Relaxed surfaces of KNb2Hf4N9 (C2)

Miller indices refer to the conventional cell with roughly a = 5.6 Å, b = 9.6 Å, c = 9.4 Å, beta = 89.7°. A slab's termination, or an adsorbate's site, needn't be the most stable one. Unless it was free, the lattice is the bulk crystal's, which may come from another functional.

A (001) slab (16 Hf, 4 K, 36 N and 8 Nb atoms), relaxed in r2SCAN with the first 38 atoms held:
64
Lattice="5.562 0 0 0.006 9.6301 0 0 0 34.2834" pbc="T T F"
N 5.555 0.013 12.461
N 2.759 1.609 12.461
N 0.012 3.233 12.461
N 2.777 4.828 12.461
N 5.543 6.424 12.461
N 2.796 8.048 12.461
Hf 1.849 0.003 13.852
Hf 1.864 3.213 13.852
Hf 4.633 4.818 13.852
Hf 4.648 8.028 13.852
Nb 4.632 1.6 13.991
Nb 1.854 6.415 13.991
N 3.733 0.053 14.769
N 0.847 1.622 14.769
N 3.756 3.154 14.763
N 0.955 4.868 14.769
N 3.631 6.438 14.769
N 0.978 7.969 14.763
K 0.033 3.261 17.142
K 2.817 8.076 17.142
N 4.582 1.724 19.52
N 1.885 3.255 19.514
N 4.584 4.786 19.514
N 1.804 6.539 19.52
N 4.669 8.07 19.514
N 1.806 9.601 19.514
Nb 3.675 3.26 20.293
Nb 0.897 8.075 20.293
Hf 3.686 0.055 20.431
Hf 0.9 1.649 20.431
Hf 0.908 4.871 20.431
Hf 3.684 6.464 20.431
N 5.54 0.038 21.823
N 2.745 1.634 21.823
N 5.56 3.258 21.823
N 2.762 4.853 21.823
N 5.529 6.449 21.823
N 2.782 8.073 21.823
K 2.864 8.047 8.072
N 1.821 6.529 10.147
N 4.677 8.045 10.146
N 1.824 9.56 10.142
N 4.59 1.675 10.17
N 1.918 3.23 10.161
N 4.59 4.786 10.164
Nb 3.702 3.235 10.912
Nb 0.901 8.049 10.947
Hf 0.913 1.635 11.036
Hf 0.918 4.834 11.034
Hf 3.703 0.042 11.103
Hf 3.697 6.428 11.103
Hf 1.831 0.019 23.242
Hf 1.862 3.239 23.191
Hf 4.621 4.851 23.186
Hf 4.619 8.05 23.24
Nb 4.617 1.62 23.326
Nb 1.841 6.446 23.379
N 3.726 0.104 24.113
N 0.832 1.662 24.141
N 3.747 3.183 24.133
N 0.935 4.875 24.146
N 3.62 6.439 24.121
N 0.949 7.99 24.116
K 0.014 3.303 26.215

A (101) slab (20 Hf, 5 K, 45 N and 10 Nb atoms), relaxed in r2SCAN:
80
Lattice="9.6354 0 0 0 10.873 0 0 0 26.1303" pbc="T T F"
N 6.348 4.045 7.813
N 9.59 4.089 7.769
N 3.288 4.058 7.913
K 8.013 6.466 8.09
Hf 1.556 3.035 8.198
Hf 8.026 2.995 8.235
Nb 4.816 3.08 8.3
N 0.002 1.2 8.427
N 3.246 1.185 8.441
N 6.411 1.185 8.466
Hf 1.637 10.599 8.617
Hf 8 10.6 8.634
N 3.294 9.293 8.725
N 6.357 9.265 8.703
Nb 4.809 10.529 8.707
N 9.63 9.187 8.778
N 1.538 2.853 10.31
N 4.803 2.903 10.319
N 8.099 2.824 10.356
K 3.173 5.378 10.437
Nb 0.012 1.712 10.639
Hf 6.401 1.668 10.64
Hf 3.208 1.677 10.651
Nb 0.001 8.846 10.665
N 1.625 10.695 10.679
N 4.821 10.701 10.674
N 8.008 10.663 10.688
Hf 6.44 8.923 10.758
Hf 3.194 8.968 10.783
N 8.092 7.731 11.044
N 1.563 7.74 11.068
N 4.801 7.688 11.152
N 9.622 1.34 12.575
N 3.276 1.273 12.718
N 6.375 1.285 12.704
Hf 8.043 0.043 12.962
Hf 1.583 0.058 12.966
Nb 4.825 0.164 13.06
K 8.057 3.805 13.065
Nb 4.825 7.446 13.071
N -0.001 9.241 13.065
N 3.2 9.241 13.065
N 6.433 9.241 13.065
Hf 1.583 7.552 13.164
Hf 8.043 7.567 13.168
N 3.276 6.336 13.412
N 6.375 6.325 13.427
N 9.622 6.27 13.555
N 4.801 10.794 14.978
N 1.563 10.743 15.062
N 8.092 10.752 15.086
Hf 3.194 9.514 15.348
N 8.008 7.819 15.442
Hf 6.44 9.56 15.372
Nb 0.012 5.898 15.492
Hf 3.208 5.932 15.479
Hf 6.401 5.941 15.491
N 1.625 7.787 15.452
N 4.821 7.782 15.456
Nb 0.001 9.636 15.465
K 3.173 2.232 15.693
N 4.803 4.706 15.811
N 1.538 4.756 15.82
N 8.099 4.786 15.774
Nb 4.809 7.954 17.423
N 3.294 9.189 17.406
N 6.357 9.217 17.427
N 9.63 9.296 17.353
Hf 1.637 7.884 17.513
Hf 8 7.882 17.496
N 0.002 6.41 17.704
N 3.246 6.425 17.689
N 6.411 6.424 17.665
Nb 4.816 4.53 17.83
Hf 1.556 4.574 17.933
Hf 8.026 4.614 17.895
K 8.013 1.144 18.04
N 3.288 3.551 18.217
N 6.348 3.565 18.318
N 9.59 3.521 18.361

A (001) slab (8 Hf, 2 K, 18 N and 4 Nb atoms), relaxed in r2SCAN with the first 13 atoms held:
32
Lattice="5.559 0 0 2.7795 4.8177 0 0 0 31.9111" pbc="T T F"
N 5.544 0 12.461
N 2.765 1.626 12.461
N 5.544 3.194 12.461
Hf 6.48 1.603 13.852
Hf 3.707 3.22 13.852
Nb 6.488 4.812 13.991
N 1.925 0.012 14.763
N 4.577 1.544 14.769
N 7.379 3.259 14.769
K 2.751 1.658 17.142
N 3.576 0.012 19.52
N 0.924 1.544 19.514
N 3.681 3.259 19.514
K 2.778 1.651 7.961
N 3.601 0.015 10.149
N 0.956 1.543 10.144
N 3.706 3.253 10.145
Nb 4.594 4.806 10.948
Hf 4.608 1.599 11.09
Hf 7.374 3.222 11.089
Nb 4.568 4.81 20.31
Hf 4.582 1.603 20.46
Hf 7.351 3.221 20.46
N 5.524 0.001 21.8
N 2.733 1.627 21.81
N 5.51 3.194 21.802
Hf 6.453 1.605 23.258
Hf 3.669 3.215 23.257
Nb 3.668 0.004 23.361
N 1.886 0.001 24.092
N 4.557 1.545 24.096
N 7.336 3.277 24.094

A (13-2) slab (20 Hf, 5 K, 45 N and 10 Nb atoms), relaxed in r2SCAN with the first 18 atoms held:
80
Lattice="9.6301 0 0 0.0216 10.8967 0 0 0 26.0468" pbc="T T F"
N 8.045 2.49 11.099
N 0.052 6.941 12.649
N 6.436 6.995 12.558
N 3.153 6.924 12.665
Nb 8.05 2.243 13.035
N 0.013 4.025 13.033
N 3.233 4.016 13.049
N 6.424 4.033 13.02
Hf 4.818 5.694 12.951
Hf 8.028 5.687 12.962
Nb 1.599 5.812 13.023
Hf 1.625 2.359 13.112
Hf 4.846 2.355 13.117
K 8.074 9.451 13.072
N 6.515 1.115 13.42
N 9.577 1.11 13.417
N 3.231 1.067 13.488
N 1.623 5.572 14.948
N 6.476 9.741 7.729
N 0.084 9.695 7.771
N 3.146 9.756 7.911
K 8.023 1.243 8.022
Hf 8.03 8.637 8.215
Hf 4.869 8.706 8.181
Nb 1.627 8.757 8.253
N 3.221 6.843 8.356
N 9.58 6.822 8.418
N 6.448 6.876 8.432
Hf 1.602 5.394 8.547
Hf 4.853 5.393 8.57
N 3.219 4 8.748
N 9.552 4.045 8.658
N 6.51 4.063 8.658
Nb 8.055 5.323 8.694
N 1.633 8.543 10.266
N 4.875 8.512 10.292
N 7.968 8.485 10.34
K 3.224 0.107 10.489
Nb 3.227 3.692 10.625
N 1.609 5.494 10.618
N 4.817 5.468 10.639
Hf 0.04 7.317 10.6
Hf 3.213 7.293 10.607
Nb 6.407 7.393 10.628
Hf 0.048 3.717 10.713
Hf 6.407 3.704 10.705
N 8.056 5.434 10.651
N 1.698 2.533 11.038
N 4.75 2.527 11.026
N 4.873 5.528 15.046
N 7.971 5.525 15.056
Hf 3.241 4.312 15.348
Nb 3.241 0.669 15.421
N 1.599 2.599 15.425
N 4.836 2.585 15.435
N 8.043 2.58 15.444
Hf 9.615 4.331 15.351
Hf 0.021 0.737 15.47
Hf 6.44 0.771 15.474
Nb 6.424 4.404 15.458
K 3.251 7.92 15.672
N 1.733 10.448 15.77
N 8.062 10.431 15.765
N 4.783 10.45 15.774
N 6.443 4.092 17.342
Nb 1.605 2.741 17.396
N 0.088 4.009 17.409
N 3.143 3.964 17.392
Hf 4.795 2.66 17.503
Hf 8.058 2.654 17.504
N 0.059 1.225 17.651
N 3.209 1.175 17.684
N 6.435 1.224 17.689
Nb 8.061 10.23 17.794
Hf 1.669 10.288 17.882
Hf 4.845 10.255 17.882
K 8.074 6.815 18.017
N 3.25 9.18 18.205
N 6.573 9.226 18.268
N 9.562 9.264 18.297

A (11-2) slab (16 Hf, 4 K, 36 N and 8 Nb atoms), relaxed in r2SCAN with the first 23 atoms held:
64
Lattice="5.562 0 0 0.0084 13.4486 0 0 0 28.856" pbc="T T F"
N 3.639 3.961 12.225
N 4.605 10.573 12.236
Nb 1.863 4.52 12.768
N 2.785 6.724 12.761
Nb 3.698 8.933 12.751
N 0.987 2.866 13.295
N 1.908 9.478 13.306
Hf 0.931 7.68 13.773
N 5.552 5.578 13.872
Hf 4.656 3.458 13.99
N 4.606 8.379 14.372
N 3.747 1.632 14.484
Hf 3.706 6.536 14.882
N 2.805 4.412 15.003
K 0.055 11.125 15.014
Hf 1.864 2.305 15.108
N 0.861 0.504 15.576
N 1.827 7.117 15.588
Nb 4.647 1.063 16.12
N 0.007 3.267 16.113
Nb 0.92 5.476 16.102
N 3.779 12.858 16.647
N 4.692 6.021 16.658
N 3.642 8.411 7.776
Hf 3.354 12.984 7.958
N 2.481 11.258 8.308
K 5.553 4.718 8.545
Hf 1.919 9.176 8.481
N 1.795 0.391 8.665
N 0.868 7.405 8.812
Nb 4.614 8.045 9.293
Nb 0.932 12.223 9.404
N 0.029 10.158 9.513
N 4.536 12.844 9.536
N 3.762 6.331 9.948
N 2.757 9.072 10.416
Hf 3.742 11.062 10.38
Hf 1.872 6.881 10.616
N 1.813 11.877 11.029
N 0.95 5.094 11.098
Hf 0.891 9.95 11.554
K 2.83 1.092 11.69
N 0.042 7.887 11.685
Hf 4.632 5.796 11.768
N 2.757 2.122 17.16
Hf 3.739 4.176 17.17
Hf 1.908 0.037 17.33
N 1.831 4.939 17.726
N 0.988 11.576 17.762
Hf 0.958 3.122 18.34
K 2.637 7.72 18.367
N 0.045 0.906 18.453
Hf 4.621 12.345 18.509
N 4.624 3.619 18.922
N 3.806 10.531 19.301
N 2.774 13.227 19.335
Nb 1.862 11.175 19.395
Nb 3.766 1.934 19.608
N 1.931 2.489 20.062
N 1.033 9.526 20.089
Hf 0.886 0.753 20.398
N 0.314 12.092 20.51
Hf 5.041 10.334 20.839
N 4.718 1.492 21.103
